Relaxed structures: amorphous SiO2/HfO2 with an oxide layer of 75% Ti and 25% B

Each slab has the added oxide between SiO2 below and HfO2 above. Learned potentials melted, quenched and relaxed it. DFT then relaxed only its middle, for up to 12 steps.

A slab (B2Hf24O111Si24Ti6), relaxed in r2SCAN:
167
Lattice="10.5 0 0 0 10.5 0 0 0 29" pbc="T T F"
O 0.84 8.941 5.303
O 9.098 7.178 5.545
O 5.346 7.885 5.622
O 3.725 9.862 5.566
O 8.989 4.465 5.807
O 6.382 10.398 5.756
O 1.665 0.791 5.869
O 8.192 1.866 5.962
O 2.261 3.598 6.034
O 4.191 5.452 5.998
O 6.791 5.821 6.022
Si 2.143 9.735 6.007
Si 9.937 8.491 6.082
Si 5.168 9.394 6.189
O 8.937 9.77 6.171
Si 8.383 5.905 6.292
Si 5.375 6.476 6.42
Si 7.77 0.373 6.47
Si 1.586 2.216 6.632
Si 9.028 3.075 6.659
O 0.037 2.566 6.838
Si 2.922 4.879 6.826
O 1.899 6.135 7.065
O 2.336 8.826 7.368
O 10.449 7.977 7.536
Si 1.474 7.513 7.844
O 5.347 9.317 7.818
O 8.534 5.994 7.917
O 2.355 1.893 8.018
O 5.153 6.781 8.017
O 7.542 0.557 8.066
O 8.458 3.424 8.157
O 3.437 4.273 8.257
Si 5.214 8.133 8.933
Si 8.52 4.809 9.027
Si 2.932 2.97 9.071
Si 8.419 0.337 9.402
O 1.602 7.237 9.436
O 9.886 1.123 9.569
O 9.218 9.39 9.626
O 1.568 9.999 9.655
O 4.061 8.912 9.796
O 4.18 2.411 9.923
O 9.918 4.683 9.876
O 7.322 5.146 10.021
O 6.334 7.71 10
O 1.597 3.197 10.056
Si 0.056 10.222 10.164
O 7.445 0.65 10.621
Si 2.886 9.698 10.597
Si 0.218 3.64 10.852
Si 6.798 6.412 10.875
Si 1.979 7.111 11.004
O 3.066 5.926 11.158
O 3.142 0.586 11.396
Si 4.141 1.893 11.471
O 9.56 2.75 11.629
O 2.505 8.517 11.636
O 5.606 5.752 11.727
O 7.975 7.06 11.795
O 0.145 10.006 11.757
O 0.751 6.786 12.004
Si 6.875 0.498 12.12
O 5.453 1.217 12.067
O 0.825 4.254 12.223
O 3.867 3.254 12.343
Ti 4.052 5.107 12.455
O 6.817 9.41 12.488
Si 7.768 8.171 12.959
Si 0.944 5.584 13.083
O 7.731 1.289 13.224
Ti 8.82 2.733 13.331
Si 10.425 9.743 13.323
O 9.159 8.756 13.522
O 7.613 4.079 13.684
O 2.441 5.45 13.742
O 10.19 0.737 13.885
O 4.766 5.841 14.108
O 6.925 7.368 14.104
O 10.344 5.794 14.229
O 1.161 9.141 14.195
Ti 5.068 8.008 14.736
O 9.941 2.747 14.876
O 4.932 9.633 14.898
B 10.443 1.475 15.036
Hf 6.821 5.36 14.963
O 3.109 7.54 15.528
Hf 3.386 5.496 15.687
Ti 1.696 8.662 15.852
O 8.456 5.292 16.031
Ti 10.295 5.639 16.049
O 0.583 0.889 16.085
O 5.32 4.41 16.093
O 1.494 4.946 16.285
O 5.659 7.225 16.263
O 0.409 7.495 16.334
O 9.065 1.878 17.655
O 3.784 5.752 17.694
O 1.623 9.268 17.694
O 4.046 2.273 17.821
O 4.276 9.44 17.882
O 9.586 9.355 17.944
O 6.533 2.381 17.973
O 9.836 6.113 18.049
O 6.767 9.463 17.978
Hf 0.062 0.73 18.056
Hf 5.457 4.09 18.123
O 6.626 5.864 18.163
Hf 5.604 7.779 18.186
Hf 5.423 0.643 18.277
Ti 0.059 7.809 18.372
O 0.963 2.655 18.524
B 0.381 3.701 19.199
Hf 8.113 2.305 19.318
Hf 2.89 2.322 19.412
O 9.559 3.934 19.442
Hf 8.213 5.867 19.407
Hf 2.893 9.38 19.354
Hf 2.957 5.905 19.487
Hf 8.181 9.453 19.461
O 4.084 7.582 19.623
O 1.571 0.534 19.727
O 4.027 4.121 19.669
O 1.52 7.555 19.683
O 4.062 0.632 19.766
O 9.313 0.635 19.809
O 9.329 7.705 19.785
O 6.746 0.649 19.876
O 6.953 4.109 19.853
O 1.386 4.431 19.857
O 6.86 7.66 19.875
O 7.953 2.398 21.542
O 2.707 5.893 21.549
O 7.957 5.884 21.542
O 7.951 9.386 21.542
O 2.705 2.387 21.551
O 2.703 9.389 21.55
O 0.179 2.392 21.737
O 5.427 2.392 21.737
O 0.182 5.892 21.742
O 5.43 5.89 21.735
O 0.177 9.391 21.736
O 5.426 9.392 21.738
Hf 1.296 0.641 22.033
Hf 6.543 0.641 22.025
Hf 1.299 4.141 22.033
Hf 6.55 4.141 22.028
Hf 1.298 7.642 22.035
Hf 6.545 7.641 22.024
Hf 3.964 2.389 23.133
Hf 9.211 2.39 23.126
Hf 3.967 5.889 23.131
Hf 9.211 5.888 23.128
Hf 3.961 9.389 23.133
Hf 9.21 9.389 23.125
O 2.67 0.639 23.504
O 7.92 0.642 23.491
O 2.675 4.142 23.503
O 7.923 4.143 23.503
O 2.673 7.642 23.506
O 7.921 7.638 23.494
O 5.113 0.641 23.557
O 10.36 0.64 23.555
O 5.117 4.14 23.555
O 10.364 4.139 23.556
O 5.115 7.639 23.554
O 10.362 7.642 23.558

A slab (B2Hf24O111Si24Ti6), relaxed in r2SCAN:
167
Lattice="10.5 0 0 0 10.5 0 0 0 29" pbc="T T F"
O 9.739 0.756 5.323
O 1.187 9.284 5.453
O 8.738 3.546 5.75
O 8.251 6.157 5.734
O 9.006 8.667 5.651
Si 10.173 9.781 5.909
O 2.245 6.961 6.11
O 3.973 8.956 6.052
O 6.047 0.08 6.168
Si 9.345 2.083 6.234
O 5.645 2.652 6.259
O 3.972 4.904 6.259
O 6.487 8.022 6.321
Si 2.411 8.58 6.324
Si 8.047 7.609 6.448
Si 8.325 4.835 6.671
Si 5.438 9.182 6.727
O 3.032 2.526 6.777
O 0.265 2.458 6.9
Si 4.377 3.445 6.891
Si 6.451 1.424 6.972
Si 2.793 5.747 7.038
O 8.058 1.578 7.094
Si 1.647 2.975 7.532
O 1.712 4.614 7.51
O 6.914 4.845 7.518
O 10.213 9.863 7.53
O 9.506 5.06 7.784
O 2.159 9.079 7.86
O 8.411 7.379 8.057
O 3.34 6.514 8.351
O 5.422 9.258 8.37
O 5.941 1.275 8.504
O 4.755 3.789 8.451
O 0.404 7.352 8.454
Si 0.667 8.96 8.474
Si 9.608 6.411 8.682
Si 6.05 4.673 8.899
O 1.731 2.239 8.961
Si 5.699 10.457 9.369
O 5.488 6.02 9.596
Si 3.967 6.53 9.849
O 0.62 9.594 9.947
O 7.138 4.173 9.979
O 4.324 0.145 10.201
O 9.246 5.812 10.192
O 6.859 9.937 10.392
Si 1.879 2.657 10.535
O 4.064 8.014 10.488
O 3.456 2.717 10.943
O 3.142 5.636 10.879
O 1.254 4.072 11.011
Si 8.114 4.922 11.052
Si 4.056 9.425 11.22
O 1.143 1.377 11.292
Si 1.072 10.28 11.322
O 2.56 9.668 11.8
O 6.813 1.332 11.985
Si 6.653 10.237 11.984
O 8.28 3.607 12.084
Si 2.015 5.225 12.062
O 7.549 6.017 12.114
Si 4.054 3.057 12.413
O 5.599 3.574 12.43
O 5.191 9.581 12.372
O 0.291 9.545 12.544
O 1.903 6.944 12.572
Si 7.007 2.761 12.696
O 3.071 4.244 13.038
O 7.679 9.591 13.049
O 3.952 1.646 13.211
O 0.783 4.941 13.264
Ti 1.628 8.561 13.34
Ti 7.513 6.128 13.945
O 7.114 2.397 14.28
O 6.146 7.231 14.444
O 2.5 9.995 14.488
Ti 1.426 4.12 14.701
O 8.748 7.405 14.671
Ti 3.184 1.268 14.819
O 1.698 2.305 14.786
Ti 7.719 9.054 14.762
O 7.574 4.752 14.969
O 0.95 8.176 15.002
O 4.537 2.766 15.442
O 3.788 7.785 15.587
O 6.042 9.31 15.738
O 8.818 10.073 15.671
Ti 6.481 3.211 15.789
O 2.864 4.623 15.825
Si 5.37 7.752 15.791
O 0.386 5.106 15.972
Hf 10.293 6.983 16.035
B 4.093 3.924 16.149
O 5.241 4.791 16.109
Hf 2.447 9.12 16.402
O 3.686 0.488 16.483
O 6.678 1.667 16.983
O 6.007 7.131 17.183
O 1.467 7.236 17.31
O 9.251 7.861 17.493
O 0.93 3.198 17.553
O 7.151 4.01 17.612
O 0.697 9.671 17.623
Hf 5.472 10.395 17.62
O 3.869 3.612 17.662
Hf 1.906 4.95 17.732
Hf 9.225 10.128 17.656
O 3.943 9.038 17.821
O 7.313 9.612 17.991
Hf 5.46 5.191 18.15
O 3.561 6.012 18.452
O 9.119 1.441 18.663
Hf 7.186 2.496 18.876
O 0.285 5.765 18.86
O 5.406 1.288 19.096
Hf 0.402 7.92 19.076
Hf 0.477 2.365 19.201
Hf 7.373 7.857 19.153
O 2.125 1.253 19.318
Hf 3.688 2.408 19.315
B 9.541 5.312 19.292
Hf 4.056 7.753 19.328
O 8.629 6.276 19.47
O 9.319 3.974 19.609
O 5.837 6.551 19.585
O 5.63 3.769 19.686
O 2.134 3.871 19.7
O 2.169 8.552 19.742
O 5.646 9.077 19.69
O 9.249 9.095 19.653
O 0.378 2.618 21.348
O 0.393 7.869 21.346
O 3.912 7.87 21.343
O 7.402 7.867 21.349
O 3.902 2.619 21.351
O 7.391 2.616 21.354
O 0.395 5.144 21.546
O 3.9 5.145 21.547
O 0.393 10.396 21.539
O 3.898 10.398 21.537
O 7.396 10.398 21.546
O 7.396 5.147 21.552
Hf 2.145 4.038 21.831
Hf 5.648 4.032 21.84
Hf 9.142 4.032 21.837
Hf 2.147 9.287 21.823
Hf 5.649 9.283 21.827
Hf 9.144 9.282 21.83
Hf 0.39 1.369 22.931
Hf 3.894 1.368 22.932
Hf 7.392 1.369 22.939
Hf 0.399 6.621 22.932
Hf 3.903 6.623 22.931
Hf 7.401 6.623 22.938
O 2.143 0.228 23.349
O 2.137 2.668 23.298
O 5.642 2.666 23.316
O 9.136 2.666 23.315
O 2.153 7.921 23.295
O 5.653 7.92 23.307
O 9.149 7.918 23.309
O 5.64 0.223 23.355
O 9.145 0.223 23.357
O 2.149 5.481 23.355
O 5.648 5.477 23.363
O 9.151 5.476 23.361

A slab (B2Hf24O111Si24Ti6), relaxed in r2SCAN:
167
Lattice="10.5 0 0 0 10.5 0 0 0 29" pbc="T T F"
O 0.157 7.94 5.419
O 8.508 2.124 5.451
O 2.84 7.321 5.501
O 8 7.351 5.462
O 0.565 1.267 5.606
O 2.162 9.77 5.615
O 5.884 2.443 5.691
O 5.411 6.386 5.666
O 3.276 1.653 5.822
O 7.429 4.682 5.819
O 9.048 9.944 5.817
Si 1.643 8.293 5.998
Si 9.534 1 6.084
Si 7.337 3.072 6.125
Si 6.974 6.236 6.138
Si 9.2 8.319 6.068
Si 1.981 0.748 6.231
Si 3.934 6.487 6.36
Si 4.66 1.943 6.64
O 3.195 5.057 6.585
O 4.979 0.571 7.456
O 1.437 8.235 7.595
O 9.583 1.3 7.688
O 7.467 2.858 7.733
O 4.41 3.12 7.73
O 7.012 6.582 7.739
O 9.196 7.953 7.671
O 4.149 7.168 7.802
O 1.915 0.639 7.876
Si 3.121 4.091 7.873
O 1.792 3.168 8.005
O 7.395 0.229 8.303
Si 8.22 1.629 8.491
Si 5.835 0.018 8.709
Si 8.152 7.243 8.699
Si 1.863 1.843 8.968
O 5.454 8.99 9.029
Si 4.471 7.736 9.247
Si 1.526 8.276 9.247
O 3.29 4.892 9.266
O 8.712 6.006 9.552
O 3.072 8.372 9.776
O 7.776 8.376 9.758
O 3.201 1.853 9.899
O 5.603 0.898 10.033
O 0.687 2.056 10.046
O 1.015 6.898 9.986
O 0.656 9.455 9.971
O 8.345 1.996 10.052
O 5.357 3.507 10.133
O 5.094 6.469 10.13
Si 4.531 4.925 10.318
Si 4.659 2.075 10.574
Si 8.596 5.732 11.136
B 0.084 9.913 11.148
Si 7.981 8.624 11.334
O 7.658 4.478 11.435
Si 0.82 6.49 11.544
O 9.296 9.562 11.527
O 10.09 5.454 11.637
Si 0.726 1.998 11.679
Ti 8.156 2.736 11.7
O 4.047 4.614 11.806
O 0.753 0.374 11.916
O 8.088 7.075 11.955
O 6.667 9.252 11.991
O 4.536 1.854 12.188
O 9.852 2.605 12.285
O 1.907 2.948 12.324
O 1.937 5.686 12.354
O 0.616 7.851 12.423
Si 2.735 4.313 12.687
O 7.036 1.854 12.795
O 4.548 7.411 13.035
Si 5.564 1.664 13.451
Ti 5.627 8.806 13.452
O 5.413 0.155 14.101
Si 0.362 7.872 14.05
O 8.149 4.385 14.196
O 3.257 4.526 14.19
O 9.621 6.952 14.381
Hf 7.75 6.28 14.615
O 6.836 8.185 14.575
O 5.282 2.715 14.652
Hf 3.68 6.722 14.695
O 1.83 7.539 14.711
O 0.207 9.363 14.694
O 9.34 1.553 14.978
O 5.555 5.665 15.084
O 4.211 8.607 15.295
Hf 9.289 3.404 15.444
O 0.63 4.116 15.548
Ti 4.716 4.183 15.646
Hf 2.217 9.596 15.782
Hf 9.395 10.384 16.022
O 3.626 0.496 16.208
O 7.329 0.298 16.314
Hf 5.411 10.108 16.306
O 3.235 5.415 16.438
O 8.032 6.08 16.459
O 0.91 0.422 16.585
Ti 1.632 4.535 16.967
O 8.685 3.234 17.349
O 5.315 3.7 17.336
O 2.234 8.57 17.345
O 8.82 8.708 17.347
O 2.245 2.867 17.517
O 5.62 8.472 17.696
O 9.435 0.784 17.846
O 5.461 0.969 17.886
Hf 7.416 7.238 17.97
Hf 7.465 1.467 18.149
Ti 3.86 1.929 18.14
O 0.369 5.093 18.148
Ti 0.862 1.371 18.33
O 5.401 6.387 18.636
B 4.897 7.676 18.626
O 2.743 0.665 18.773
O 7.705 5.432 19.011
Hf 9.342 4.195 19.081
Hf 5.89 4.415 19.238
Hf 2.111 9.137 19.258
Hf 9.246 9.506 19.26
O 0.576 0.038 19.516
O 7.675 0.203 19.523
O 0.201 2.675 19.457
O 3.956 8.113 19.492
O 4.324 2.935 19.573
O 7.402 2.989 19.565
O 7.878 7.998 19.689
O 0.497 8.086 19.657
O 2.317 4.06 21.32
O 5.814 4.066 21.318
O 9.316 4.061 21.315
O 2.318 9.308 21.319
O 5.816 9.316 21.316
O 9.312 9.311 21.316
O 2.315 1.531 21.512
O 5.815 1.538 21.51
O 9.316 1.534 21.512
O 2.315 6.781 21.513
O 5.815 6.788 21.516
O 9.316 6.783 21.507
Hf 0.566 2.648 21.801
Hf 4.064 2.651 21.801
Hf 7.566 2.652 21.799
Hf 0.566 7.897 21.798
Hf 4.064 7.9 21.803
Hf 7.566 7.902 21.799
Hf 2.315 0.061 22.903
Hf 5.815 0.065 22.9
Hf 9.314 0.063 22.901
Hf 2.314 5.311 22.905
Hf 5.814 5.315 22.904
Hf 9.315 5.314 22.899
O 0.565 1.209 23.331
O 4.064 1.211 23.327
O 7.564 1.212 23.325
O 0.565 4.018 23.273
O 4.066 4.019 23.276
O 7.565 4.02 23.273
O 0.562 6.46 23.328
O 4.063 6.461 23.331
O 7.568 6.462 23.326
O 0.563 9.267 23.27
O 4.066 9.269 23.276
O 7.565 9.27 23.274

A slab (B2Hf24O111Si24Ti6), relaxed in r2SCAN:
167
Lattice="10.5 0 0 0 10.5 0 0 0 29" pbc="T T F"
O 2.934 7.616 5.156
O 2.021 5.082 5.309
O 2.283 10.496 5.524
O 10.009 3.853 5.675
O 4.697 5.555 5.714
Si 3.159 6.142 5.84
O 1.854 2.555 5.929
O 7.084 4.106 5.93
Si 2.674 8.983 6.037
Si 1.091 3.98 6.108
O 6.705 0.15 6.288
Si 2.622 1.268 6.508
O 4.266 1.364 6.495
Si 8.585 3.684 6.521
O 9.384 10.019 6.484
Si 6.032 5.204 6.604
O 4.204 9.258 6.615
Si 5.177 0.056 6.894
O 8.49 2.088 6.865
O 6.965 6.523 6.857
O 1.292 8.655 6.869
Si 8.154 0.487 7.015
O 9.471 7.399 7.088
Si 10.236 8.835 7.28
O 2.877 6.383 7.427
O 1.141 4.42 7.674
O 8.774 4.814 7.701
Si 8.352 6.4 7.72
O 2.164 1.002 8.067
O 5.543 4.683 8.077
Si 2.068 5.465 8.49
O 5.476 10.496 8.457
O 8.065 0.122 8.594
O 10.206 9.215 8.861
O 4.809 2.574 9.238
O 7.838 6.47 9.303
Si 4.763 4.18 9.352
O 3.228 4.705 9.363
O 1.117 6.441 9.352
Si 2.281 0.971 9.71
Si 5.171 1.054 9.676
Si 9.227 10.263 9.659
O 9.65 1.276 10.107
O 3.733 0.529 10.2
O 1.597 2.337 10.406
O 5.734 4.814 10.48
O 1.275 0.019 10.63
Si 7.114 5.705 10.567
O 6.31 1.22 10.835
Si 1.086 6.656 10.946
Si 0.432 1.382 11.093
O 8.936 9.496 11.059
O 8.178 4.709 11.319
O 10.088 7.123 11.477
O 2.098 7.812 11.482
O 1.63 5.324 11.629
O 6.667 6.871 11.578
O 5.005 8.478 11.732
B 5.513 7.274 12.162
Si 9.613 8.528 12.165
Si 6.071 1.351 12.464
O 4.761 0.418 12.622
O 10.425 1.552 12.621
Si 8.573 4.542 12.87
Si 1.84 8.28 13.012
O 0.427 9.097 12.975
Si 4.623 9.398 13.004
O 5.536 2.701 13.139
O 10.135 4.392 13.078
O 4.885 6.673 13.226
O 7.402 0.722 13.267
O 8.467 8.421 13.322
Hf 1.472 4.886 13.517
O 3.112 9.116 13.539
O 8.047 3.202 13.73
O 2.666 3.41 13.807
O 7.735 5.563 13.815
Ti 9.224 1.748 14.004
O 1.7 6.975 14.027
O 5.774 9.123 14.164
Ti 7.626 9.56 14.397
Hf 4.227 2.764 14.752
O 5.134 4.631 15.01
O 9.043 0.311 15.135
O 3.865 0.782 15.072
Ti 6.967 4.455 15.105
Hf 4.757 6.692 15.185
O 10.052 2.539 15.536
O 0.698 5.014 15.47
O 10.105 7.661 15.694
O 6.28 2.523 15.814
O 3.099 5.923 16.035
O 6.558 6.328 15.96
Ti 1.042 6.739 16.102
O 4.223 8.589 16.132
O 7.685 8.781 16.071
Si 4.309 10.234 16.156
O 8.396 4.739 16.327
B 6.601 1.464 16.554
Hf 8.439 6.88 16.623
O 5.816 0.248 16.669
O 3.472 3.03 16.75
Ti 10.147 4.139 16.769
Ti 9.735 1.211 17.031
O 7.693 1.243 17.31
O 3.369 10.403 17.505
O 10.178 5.994 17.598
O 0.92 0.956 17.833
O 1.804 7.289 17.775
Hf 3.152 4.898 17.919
O 9.562 2.874 17.991
O 1.297 3.883 17.964
Hf 7.33 9.669 18.01
O 9.35 10.19 18.078
O 4.485 6.51 18.237
Hf 3.559 8.37 18.225
Hf 2.983 1.795 18.309
O 7.707 7.538 18.357
O 5.452 8.894 18.829
O 4.23 3.655 19.068
Hf 6.086 6.805 19.523
Hf 0.611 6.782 19.553
Hf 0.223 3.453 19.734
O 10.482 8.593 19.693
Hf 0.146 0.03 19.753
O 4.21 1.125 19.766
O 6.926 4.99 19.81
O 2.192 5.423 19.775
O 1.75 1.968 19.94
O 7.397 10.125 19.899
O 2.739 8.585 19.952
O 9.839 5.241 20.18
O 9.627 1.826 20.255
Hf 5.481 3.866 20.7
Hf 5.59 10.489 20.808
O 4.701 5.88 20.911
O 6.504 2.193 21.102
O 7.129 7.152 21.232
O 5.06 8.567 21.475
O 1.533 10.375 21.474
O 1.168 3.731 21.599
O 1.387 6.991 21.614
O 9.544 10.35 21.597
Hf 2.744 1.739 21.736
Hf 8.35 1.596 21.888
O 3.792 3.557 21.888
Hf 2.687 5.352 21.913
Hf 8.383 5.419 21.853
O 9.429 7.209 21.851
Hf 2.975 8.776 21.922
O 9.038 3.515 22.093
O 3.971 0.199 22.16
O 7.043 0.012 22.256
Hf 8.046 8.718 22.259
O 6.474 4.931 22.633
Hf 5.601 6.795 22.712
O 3.605 6.942 22.974
Hf 0.351 10.448 23.186
Hf 0.175 3.564 23.293
Hf 0.29 7.102 23.312
O 1.563 1.78 23.399
O 9.559 1.598 23.581
O 1.556 5.206 23.622
O 9.58 5.389 23.634
O 1.644 8.827 23.552
O 6.876 7.922 23.664
O 9.617 8.859 23.737

A slab (B2Hf24O111Si24Ti6), relaxed in r2SCAN:
167
Lattice="10.5 0 0 0 10.5 0 0 0 29" pbc="T T F"
O 0.076 7.246 5.174
O 2.615 6.814 5.35
O 7.717 6.801 5.703
O 5.443 2.107 5.841
O 3.907 4.44 5.755
O 1.752 9.341 5.816
O 6.523 4.466 5.891
Si 1.427 7.761 5.926
O 3.986 0.092 6
O 5.176 6.732 5.992
Si 9.23 7.217 6.103
Si 3.738 6.014 6.182
O 6.92 10.473 6.186
Si 5.208 3.607 6.317
O 9.103 8.836 6.289
Si 5.449 0.635 6.52
Si 6.545 5.991 6.459
Si 2.524 10.424 6.747
O 1.488 1.186 6.973
Si 8.323 10.082 6.957
O 9.539 5.99 7.147
O 9.348 0.839 7.159
O 10.342 3.313 7.188
O 1.266 7.563 7.542
Si 0.108 1.765 7.668
O 3.376 6.123 7.767
O 5.057 3.62 7.934
Si 10.142 4.735 7.968
O 5.37 0.556 8.139
O 6.45 5.825 8.11
O 2.964 9.984 8.266
O 7.96 9.428 8.383
Si 2.001 6.512 8.538
O 1.083 5.178 8.578
Si 5.653 4.68 8.997
Si 4.172 0.146 9.145
O 0.138 1.466 9.291
O 9.261 4.34 9.269
O 6.619 3.656 9.747
Si 7 9.926 9.717
O 7.383 1.026 9.942
O 2.285 7.174 9.946
O 5.321 9.684 9.941
O 3.756 1.411 10.058
O 4.669 5.332 10.078
Si 7.061 2.444 10.69
Si 0.184 1.52 10.932
Si 9.521 4.08 10.852
O 7.576 8.982 10.911
O 0.317 3.135 11.188
O 8.278 3.219 11.438
O 1.402 0.592 11.466
Si 4.248 2.017 11.511
O 9.694 5.539 11.491
Si 2.47 7.42 11.521
Si 4.347 5.01 11.637
O 5.844 2.08 11.695
O 3.657 3.523 11.71
O 2.97 8.958 11.706
O 9.428 0.982 11.826
O 3.426 6.255 12.127
O 1.064 7.285 12.255
Si 2.492 10.356 12.394
O 5.682 4.99 12.542
Si 7.752 8.647 12.482
O 3.71 0.925 12.577
Si 10.168 6.596 12.608
O 9.117 7.801 12.703
O 6.581 7.705 13.113
O 7.849 10.034 13.307
Si 8.893 0.783 13.376
Ti 6.453 6.026 13.818
O 2.162 10.008 13.943
O 10.359 5.77 14.001
O 8.109 2 14.099
O 10.22 0.384 14.197
O 8.067 5.439 14.375
B 9.321 5.588 14.874
B 7.802 2.717 15.257
O 5.45 5.929 15.288
O 0.501 8.007 15.28
Ti 3.45 10.052 15.303
O 4.232 8.474 15.444
O 6.465 3.03 15.517
Ti 0.413 9.82 15.494
O 4.462 1.002 15.651
O 8.801 3.132 16.091
Ti 4.792 2.676 16.25
O 9.617 5.667 16.219
O 3.27 3.65 16.372
O 2.353 6.148 16.531
Hf 4.223 6.774 16.528
O 2.112 10.014 16.537
Ti 0.651 6.829 16.635
O 9.594 9.875 16.615
Hf 9.258 4.022 17.823
O 0.707 3.034 17.912
O 0.786 8.06 18.026
O 4.949 2.74 18.087
Hf 2.295 4.279 18.084
O 4.37 8.086 18.101
O 4.478 5.442 18.216
O 0.541 5.503 18.237
O 7.474 3.055 18.293
O 7.623 8.303 18.28
O 4.214 0.122 18.433
O 7.594 0.313 18.425
O 7.656 5.429 18.393
O 0.681 0.195 18.603
Hf 9.289 9.648 18.593
Hf 2.416 9.625 18.667
Hf 5.984 9.484 18.781
Ti 6.124 4.223 18.884
O 2.603 2.88 19.562
Hf 0.719 1.836 19.726
O 9.478 2.899 19.691
Hf 4.276 1.685 19.814
Hf 0.66 6.834 19.834
Hf 4.208 6.841 19.831
Hf 7.79 6.892 19.803
Hf 7.733 1.763 19.857
O 9.535 8.139 19.936
O 2.498 8.108 19.965
O 2.476 5.567 20.088
O 5.911 8.097 20.17
O 2.524 0.437 20.297
O 5.948 0.38 20.314
O 9.38 0.43 20.296
O 5.965 2.983 20.282
O 5.967 5.585 20.29
O 9.481 5.686 20.345
O 0.726 6.791 21.938
O 4.209 6.791 21.939
O 7.719 6.785 21.936
O 0.723 1.543 21.957
O 4.213 1.543 21.957
O 7.72 1.539 21.955
O 7.721 4.256 22.141
O 0.724 9.515 22.14
O 4.219 9.516 22.14
O 7.721 9.511 22.134
O 0.721 4.261 22.15
O 4.221 4.262 22.15
Hf 2.471 0.134 22.438
Hf 5.971 0.129 22.432
Hf 9.473 0.128 22.433
Hf 2.471 5.378 22.429
Hf 5.972 5.373 22.424
Hf 9.471 5.372 22.424
Hf 0.721 2.792 23.544
Hf 4.221 2.792 23.544
Hf 7.721 2.789 23.541
Hf 0.723 8.038 23.525
Hf 4.219 8.04 23.526
Hf 7.721 8.037 23.52
O 2.47 1.496 23.92
O 5.971 1.493 23.91
O 9.471 1.491 23.913
O 2.47 6.746 23.903
O 5.969 6.744 23.89
O 9.472 6.741 23.892
O 9.47 9.182 23.95
O 2.471 3.941 23.963
O 5.974 3.938 23.963
O 9.467 3.937 23.962
O 2.471 9.188 23.957
O 5.973 9.184 23.952
